Relaxed structures: Pm-3m BaSnO3(110) on I4/mmm La2O2Te(103)

3 cells of BaSnO3(110) on 2 of La2O2Te(103), with [001] along [010]; the film is strained by +2.8% and −0.2% in the plane and −0.6% along its normal. The learned potential PET-MAD placed the film on the substrate, for up to three pairs of terminations. DFT then relaxed up to 6 Å on each side of the interface, with the rest of the substrate held and the rest of the film rigid, and the same atoms of each slab alone.

The interface (21 Ba, 28 La, 91 O, 21 Sn and 14 Te atoms), relaxed in r2SCAN+rVV10:
175
Lattice="4.113 0 0 0 17.9745 0 0 0 53.76" pbc="T T F"
O 2.058 4.047 6.678
O 0.001 13.034 6.678
La 2.054 1.771 7.348
Te 2.05 7.929 7.344
La 4.11 10.758 7.348
Te 4.106 16.917 7.344
La 4.107 4.905 7.378
La 2.051 13.893 7.378
O 4.112 2.67 8.093
O 2.056 11.657 8.093
O 2.057 1.33 9.606
O 0.001 10.317 9.606
La 4.111 7.998 10.213
La 2.054 16.985 10.213
Te 2.057 5.098 10.288
Te 0 14.085 10.288
La 4.112 2.172 10.444
La 2.055 11.16 10.444
O 2.056 8.901 11.069
O 0 17.889 11.069
O 0 7.506 12.548
O 2.057 16.493 12.548
La 0 5.225 13.223
La 2.057 14.212 13.223
Te 2.057 2.307 13.296
Te 0 11.294 13.296
La 2.057 8.375 13.369
La 0 17.363 13.369
O 2.057 6.094 14.044
O 0 15.082 14.044
O 0 4.683 15.539
O 2.057 13.67 15.539
La 0 2.402 16.214
La 2.057 11.389 16.214
Te 0 8.47 16.287
Te 2.057 17.458 16.287
La 2.057 5.552 16.36
La 0 14.539 16.36
O 2.057 3.271 17.035
O 0 12.258 17.035
O 0 1.859 18.53
O 2.057 10.846 18.53
La 2.057 8.565 19.205
La 0 17.553 19.205
Te 0 5.647 19.278
Te 2.057 14.634 19.278
La 2.057 2.728 19.351
La 0 11.716 19.351
O 2.057 0.447 20.025
O 0 9.435 20.025
O 2.056 8.123 21.543
O 0 16.988 21.489
La 0 14.726 22.143
Te 4.112 2.799 22.201
La 2.056 5.794 22.198
La 2.056 17.896 22.332
La 0 8.941 22.362
Te 2.056 11.802 22.464
O 2.056 15.561 22.882
O 4.112 6.746 23.026
O 2.056 5.285 24.368
O 4.112 14.119 24.588
La 2.056 3.015 25.107
La 2.056 15.185 25.232
Te 0 17.86 25.251
La 4.112 6.131 25.394
La 4.112 11.996 25.408
Te 2.055 9.113 25.75
O 4.112 3.885 25.758
O 2.056 12.581 26.422
O 2.055 5.738 27.105
O 2.055 2.572 27.358
O 2.055 15.11 27.507
O 4.111 12.961 28.331
Ba 4.112 4.035 28.37
Sn 2.055 13.285 28.41
Sn 2.055 7.071 28.538
O 4.112 7.297 28.538
Ba 4.112 10.083 28.633
Ba 4.112 16.196 28.638
Sn 2.055 1.203 28.713
O 4.112 0.985 28.783
O 2.055 11.579 29.807
O 2.055 8.696 29.896
O 2.055 5.681 30.046
O 2.055 17.545 29.95
O 2.055 2.616 30.145
O 2.055 14.506 30.126
Ba 4.112 7.097 31.441
Sn 2.055 10.154 31.424
O 4.112 10.159 31.414
Ba 4.112 13.133 31.403
Ba 4.112 1.184 31.524
Sn 2.055 4.167 31.455
O 4.112 4.18 31.491
Sn 2.055 16.108 31.468
O 4.112 16.123 31.467
O 2.055 2.654 32.896
O 2.055 5.65 32.896
O 2.055 8.645 32.896
O 2.055 11.641 32.896
O 2.055 14.637 32.896
O 2.055 17.633 32.896
Sn 2.055 1.156 34.345
O 4.112 1.156 34.345
Ba 4.112 4.152 34.345
Sn 2.055 7.147 34.345
O 4.112 7.147 34.345
Ba 4.112 10.143 34.345
Sn 2.055 13.139 34.345
O 4.112 13.139 34.345
Ba 4.112 16.135 34.345
O 2.055 2.654 35.795
O 2.055 5.65 35.795
O 2.055 8.645 35.795
O 2.055 11.641 35.795
O 2.055 14.637 35.795
O 2.055 17.633 35.795
Ba 4.112 1.156 37.244
Sn 2.055 4.152 37.244
O 4.112 4.152 37.244
Ba 4.112 7.147 37.244
Sn 2.055 10.143 37.244
O 4.112 10.143 37.244
Ba 4.112 13.139 37.244
Sn 2.055 16.135 37.244
O 4.112 16.135 37.244
O 2.055 2.654 38.693
O 2.055 5.65 38.693
O 2.055 8.645 38.693
O 2.055 11.641 38.693
O 2.055 14.637 38.693
O 2.055 17.633 38.693
Sn 2.055 1.156 40.142
O 4.112 1.156 40.142
Ba 4.112 4.152 40.142
Sn 2.055 7.147 40.142
O 4.112 7.147 40.142
Ba 4.112 10.143 40.142
Sn 2.055 13.139 40.142
O 4.112 13.139 40.142
Ba 4.112 16.135 40.142
O 2.055 2.654 41.592
O 2.055 5.65 41.592
O 2.055 8.645 41.592
O 2.055 11.641 41.592
O 2.055 14.637 41.592
O 2.055 17.633 41.592
Ba 4.11 1.119 43.006
Sn 2.054 4.144 43.049
Ba 4.11 7.11 43.006
Sn 2.054 10.136 43.049
Ba 4.11 13.102 43.006
Sn 2.054 16.128 43.049
O 4.111 4.175 43.058
O 4.111 10.167 43.058
O 4.111 16.158 43.058
O 2.056 2.526 44.309
O 2.056 8.518 44.309
O 2.056 14.509 44.309
O 2.054 5.516 44.666
O 2.054 11.508 44.666
O 2.054 17.5 44.666
Sn 2.056 1.227 45.863
Sn 2.056 7.219 45.863
Sn 2.056 13.21 45.863
O 4.112 0.85 45.959
O 4.112 6.842 45.959
O 4.112 12.833 45.959
Ba 4.11 4.004 46.093
Ba 4.11 9.996 46.093
Ba 4.11 15.987 46.093
O 2.053 2.747 47.092
O 2.053 8.739 47.092
O 2.053 14.73 47.092

The strained slab of Pm-3m BaSnO3(110) alone (21 Ba, 63 O and 21 Sn atoms), relaxed in r2SCAN+rVV10:
105
Lattice="4.113 0 0 0 17.9745 0 0 0 33.6" pbc="T T F"
O 2.055 2.731 6.951
O 2.055 8.722 6.951
O 2.055 14.714 6.951
Ba 4.111 4.009 7.938
Ba 4.111 10.001 7.938
Ba 4.111 15.992 7.938
O 4.111 0.869 8.108
O 4.111 6.86 8.108
O 4.111 12.852 8.108
Sn 2.054 1.23 8.186
Sn 2.054 7.222 8.186
Sn 2.054 13.213 8.186
O 2.055 5.526 9.389
O 2.055 11.517 9.389
O 2.055 17.509 9.389
O 2.054 2.534 9.736
O 2.054 8.526 9.736
O 2.054 14.517 9.736
Ba 4.111 1.12 11.032
Sn 2.054 4.149 10.99
O 4.111 4.172 10.995
Ba 4.111 7.112 11.032
Sn 2.054 10.14 10.99
O 4.111 10.164 10.995
Ba 4.111 13.103 11.032
Sn 2.054 16.132 10.99
O 4.111 16.155 10.995
O 2.054 2.654 12.453
O 2.054 5.649 12.453
O 2.054 8.645 12.453
O 2.054 11.641 12.453
O 2.054 14.637 12.453
O 2.054 17.632 12.453
Sn 2.054 1.156 13.902
O 4.111 1.156 13.902
Ba 4.111 4.152 13.902
Sn 2.054 7.147 13.902
O 4.111 7.147 13.902
Ba 4.111 10.143 13.902
Sn 2.054 13.139 13.902
O 4.111 13.139 13.902
Ba 4.111 16.134 13.902
O 2.054 2.654 15.351
O 2.054 5.649 15.351
O 2.054 8.645 15.351
O 2.054 11.641 15.351
O 2.054 14.637 15.351
O 2.054 17.632 15.351
Ba 4.111 1.156 16.8
Sn 2.054 4.152 16.8
O 4.111 4.152 16.8
Ba 4.111 7.147 16.8
Sn 2.054 10.143 16.8
O 4.111 10.143 16.8
Ba 4.111 13.139 16.8
Sn 2.054 16.134 16.8
O 4.111 16.134 16.8
O 2.054 2.654 18.249
O 2.054 5.649 18.249
O 2.054 8.645 18.249
O 2.054 11.641 18.249
O 2.054 14.637 18.249
O 2.054 17.632 18.249
Sn 2.054 1.156 19.699
O 4.111 1.156 19.699
Ba 4.111 4.152 19.699
Sn 2.054 7.147 19.699
O 4.111 7.147 19.699
Ba 4.111 10.143 19.699
Sn 2.054 13.139 19.699
O 4.111 13.139 19.699
Ba 4.111 16.134 19.699
O 2.054 2.654 21.148
O 2.054 5.649 21.148
O 2.054 8.645 21.148
O 2.054 11.641 21.148
O 2.054 14.637 21.148
O 2.054 17.632 21.148
Ba 4.11 1.119 22.563
Sn 2.054 4.144 22.605
O 4.11 4.175 22.614
Ba 4.11 7.11 22.563
Sn 2.054 10.136 22.605
O 4.11 10.167 22.614
Ba 4.11 13.101 22.563
Sn 2.054 16.127 22.605
O 4.11 16.158 22.614
O 2.056 2.526 23.865
O 2.056 8.518 23.865
O 2.056 14.509 23.865
O 2.054 5.516 24.223
O 2.054 11.508 24.223
O 2.054 17.499 24.223
Sn 2.056 1.227 25.419
Sn 2.056 7.219 25.419
Sn 2.056 13.21 25.419
O 4.112 0.85 25.515
O 4.112 6.842 25.515
O 4.112 12.833 25.515
Ba 4.109 4.004 25.65
Ba 4.109 9.995 25.65
Ba 4.109 15.987 25.65
O 2.053 2.747 26.648
O 2.053 8.739 26.648
O 2.053 14.73 26.648
